Relaxed surfaces of ScV2O6 (Cm)

Miller indices refer to the conventional cell with roughly a = 10.4 Å, b = 3.5 Å, c = 7.1 Å, beta = 98.2°. A slab's termination, or an adsorbate's site, needn't be the most stable one. Unless it was free, the lattice is the bulk crystal's, which may come from another functional.

A (010) slab with H added as an adsorbate (1 H, 30 O, 5 Sc and 10 V atoms, net moment 4 μB), relaxed in r2SCAN with the first 27 atoms held:
46
Lattice="6.9655 0 0 1.6665 9.9408 0 0 0 21.8463" pbc="T T F"
O 1.72 0.974 5.847
O 7.132 8.814 5.94
O 4.637 2.229 6.159
V 2.644 2.388 6.236
O 7.079 6.012 6.21
O 4.181 7.716 6.199
O 1.719 3.762 6.336
V 6.159 7.411 6.253
Sc 1.825 9.815 6.47
V 5.204 2.379 7.797
O 2.71 6.046 7.844
V 3.632 7.414 7.832
O 6.401 1.053 7.924
O 6.06 3.781 7.917
Sc 0.863 4.983 7.88
O 3.295 2.603 7.97
O 5.537 7.009 7.953
O 2.467 8.78 8.031
Sc 0.023 0.002 9.673
O 1.91 0.994 9.673
O 4.682 1.968 9.673
V 2.732 2.413 9.673
O 1.604 3.708 9.673
O 7.312 5.982 9.673
V 6.101 7.377 9.673
O 4.13 7.714 9.673
O 6.94 8.801 9.673
O 2.291 8.631 11.073
O 3.337 2.637 11.357
O 6.151 3.732 11.443
Sc 0.983 4.864 11.361
O 2.828 5.919 11.414
O 6.438 0.994 11.472
V 3.538 7.401 11.476
V 5.278 2.327 11.561
O 5.496 7.206 11.568
Sc 2.121 9.557 12.852
O 1.75 3.776 13.025
O 7.449 6.159 12.962
V 2.7 2.412 13.092
V 6.385 7.375 13.128
O 3.521 8.012 13.077
O 4.665 2.235 13.181
O 1.815 0.967 13.395
O 7.249 8.781 13.422
H 5.674 6.991 14.533

A (010) slab (30 O, 5 Sc and 10 V atoms, net moment 5 μB), relaxed in r2SCAN with the first 27 atoms held:
45
Lattice="6.9655 0 0 1.6665 9.9408 0 0 0 21.8463" pbc="T T F"
O 1.72 0.974 5.847
O 7.132 8.814 5.94
O 4.637 2.229 6.159
V 2.644 2.388 6.236
O 7.079 6.012 6.21
O 4.181 7.716 6.199
O 1.719 3.762 6.336
V 6.159 7.411 6.253
Sc 1.825 9.815 6.47
V 5.204 2.379 7.797
O 2.71 6.046 7.844
V 3.632 7.414 7.832
O 6.401 1.053 7.924
O 6.06 3.781 7.917
Sc 0.863 4.983 7.88
O 3.295 2.603 7.97
O 5.537 7.009 7.953
O 2.467 8.78 8.031
Sc 0.023 0.002 9.673
O 1.91 0.994 9.673
O 4.682 1.968 9.673
V 2.732 2.413 9.673
O 1.604 3.708 9.673
O 7.312 5.982 9.673
V 6.101 7.377 9.673
O 4.13 7.714 9.673
O 6.94 8.801 9.673
O 2.466 8.778 11.313
O 6.4 1.051 11.424
O 3.295 2.602 11.377
O 6.061 3.779 11.431
O 5.536 7.009 11.393
Sc 0.863 4.981 11.465
O 2.711 6.043 11.503
V 3.633 7.412 11.515
V 5.204 2.378 11.551
Sc 1.827 9.81 12.876
O 1.719 3.762 13.013
V 2.644 2.388 13.112
O 7.077 6.01 13.136
V 6.158 7.409 13.093
O 4.18 7.716 13.148
O 4.636 2.228 13.188
O 7.134 8.811 13.406
O 1.721 0.973 13.498
